Relaxed surfaces of In2Mo3O12 (Pbcn)

Miller indices refer to the conventional cell with roughly a = 13.4 Å, b = 9.7 Å, c = 9.8 Å. A slab's termination, or an adsorbate's site, needn't be the most stable one. Unless it was free, the lattice is the bulk crystal's, which may come from another functional.

A (100) slab with H added as an adsorbate (HIn8Mo12O48, net moment 1 μB), relaxed in r2SCAN with the first 50 atoms held:
69
Lattice="9.6741 0 0 0 9.7668 0 0 0 27.558" pbc="T T F"
O 3.155 0.16 6.153
O 6.519 5.043 6.153
O 3.426 2.916 6.782
O 6.248 7.799 6.782
O 5.675 0.994 7.206
Mo 3.878 1.227 7.243
O 3.999 5.878 7.206
Mo 5.796 6.11 7.243
In 2.49 4.539 7.676
In 7.185 9.422 7.676
O 0.781 3.251 8.003
O 8.893 8.134 8.003
O 8.46 1.217 8.354
O 1.214 6.101 8.354
O 3.239 0.875 8.868
O 6.435 5.758 8.868
Mo 9.433 2.442 9.193
Mo 0.241 7.325 9.193
O 3.164 4.065 9.567
O 6.51 8.948 9.567
O 8.431 3.675 9.945
O 1.243 8.558 9.945
O 0.785 1.713 10.428
O 8.889 6.596 10.428
In 2.41 0.364 10.784
In 7.264 5.247 10.784
Mo 3.867 3.701 11.136
O 5.613 3.939 11.074
Mo 5.807 8.584 11.136
O 4.061 8.823 11.074
O 3.547 2.012 11.535
O 6.127 6.896 11.535
O 3.158 4.766 12.346
O 6.516 9.649 12.346
O 7.995 4.766 12.712
O 1.679 9.649 12.712
O 8.384 2.012 13.523
O 1.29 6.896 13.523
Mo 8.704 3.701 13.922
Mo 0.97 8.584 13.922
O 0.776 3.939 13.984
O 8.898 8.823 13.984
In 7.248 0.364 14.274
In 2.427 5.247 14.274
O 5.622 1.713 14.63
O 4.052 6.596 14.63
O 3.594 3.675 15.113
O 6.08 8.558 15.113
O 8.002 4.065 15.491
O 1.673 8.948 15.491
Mo 4.597 2.437 15.874
Mo 5.066 7.342 15.867
O 8.183 0.871 16.182
O 1.794 5.714 16.279
O 6.053 6.101 16.584
O 3.598 1.215 16.693
O 5.631 3.163 17.085
O 4.09 8.107 17.155
O 8.933 6.208 17.405
In 2.44 9.354 17.374
In 7.307 4.555 17.508
Mo 8.834 1.243 17.796
Mo 0.951 6.112 17.762
O 0.887 0.739 18.008
O 8.786 3.025 18.113
O 1.55 7.655 18.382
O 7.874 0.46 18.947
H 0.455 3.993 18.856
O 1.105 4.731 18.98

A (100) slab with H added as an adsorbate (HIn8Mo12O48, net moment 1 μB), relaxed in HSE06+D4 with the first 50 atoms held:
69
Lattice="9.6741 0 0 0 9.7668 0 0 0 27.558" pbc="T T F"
O 3.155 0.16 6.153
O 6.519 5.043 6.153
O 3.426 2.916 6.782
O 6.248 7.799 6.782
O 5.675 0.994 7.206
Mo 3.878 1.227 7.243
O 3.999 5.878 7.206
Mo 5.796 6.11 7.243
In 2.49 4.539 7.676
In 7.185 9.422 7.676
O 0.781 3.251 8.003
O 8.893 8.134 8.003
O 8.46 1.217 8.354
O 1.214 6.101 8.354
O 3.239 0.875 8.868
O 6.435 5.758 8.868
Mo 9.433 2.442 9.193
Mo 0.241 7.325 9.193
O 3.164 4.065 9.567
O 6.51 8.948 9.567
O 8.431 3.675 9.945
O 1.243 8.558 9.945
O 0.785 1.713 10.428
O 8.889 6.596 10.428
In 2.41 0.364 10.784
In 7.264 5.247 10.784
Mo 3.867 3.701 11.136
O 5.613 3.939 11.074
Mo 5.807 8.584 11.136
O 4.061 8.823 11.074
O 3.547 2.012 11.535
O 6.127 6.896 11.535
O 3.158 4.766 12.346
O 6.516 9.649 12.346
O 7.995 4.766 12.712
O 1.679 9.649 12.712
O 8.384 2.012 13.523
O 1.29 6.896 13.523
Mo 8.704 3.701 13.922
Mo 0.97 8.584 13.922
O 0.776 3.939 13.984
O 8.898 8.823 13.984
In 7.248 0.364 14.274
In 2.427 5.247 14.274
O 5.622 1.713 14.63
O 4.052 6.596 14.63
O 3.594 3.675 15.113
O 6.08 8.558 15.113
O 8.002 4.065 15.491
O 1.673 8.948 15.491
Mo 5.066 7.348 15.847
Mo 4.592 2.44 15.852
O 8.2 0.872 16.167
O 1.788 5.713 16.265
O 6.036 6.12 16.571
O 3.601 1.226 16.662
O 5.612 3.162 17.054
O 4.094 8.123 17.113
O 8.956 6.259 17.349
In 2.453 9.372 17.351
In 7.29 4.552 17.491
Mo 0.944 6.127 17.725
Mo 8.849 1.243 17.765
O 0.892 0.743 17.971
O 8.791 3.01 18.076
O 1.568 7.65 18.333
H 0.433 3.998 18.798
O 7.899 0.46 18.904
O 1.066 4.747 18.93
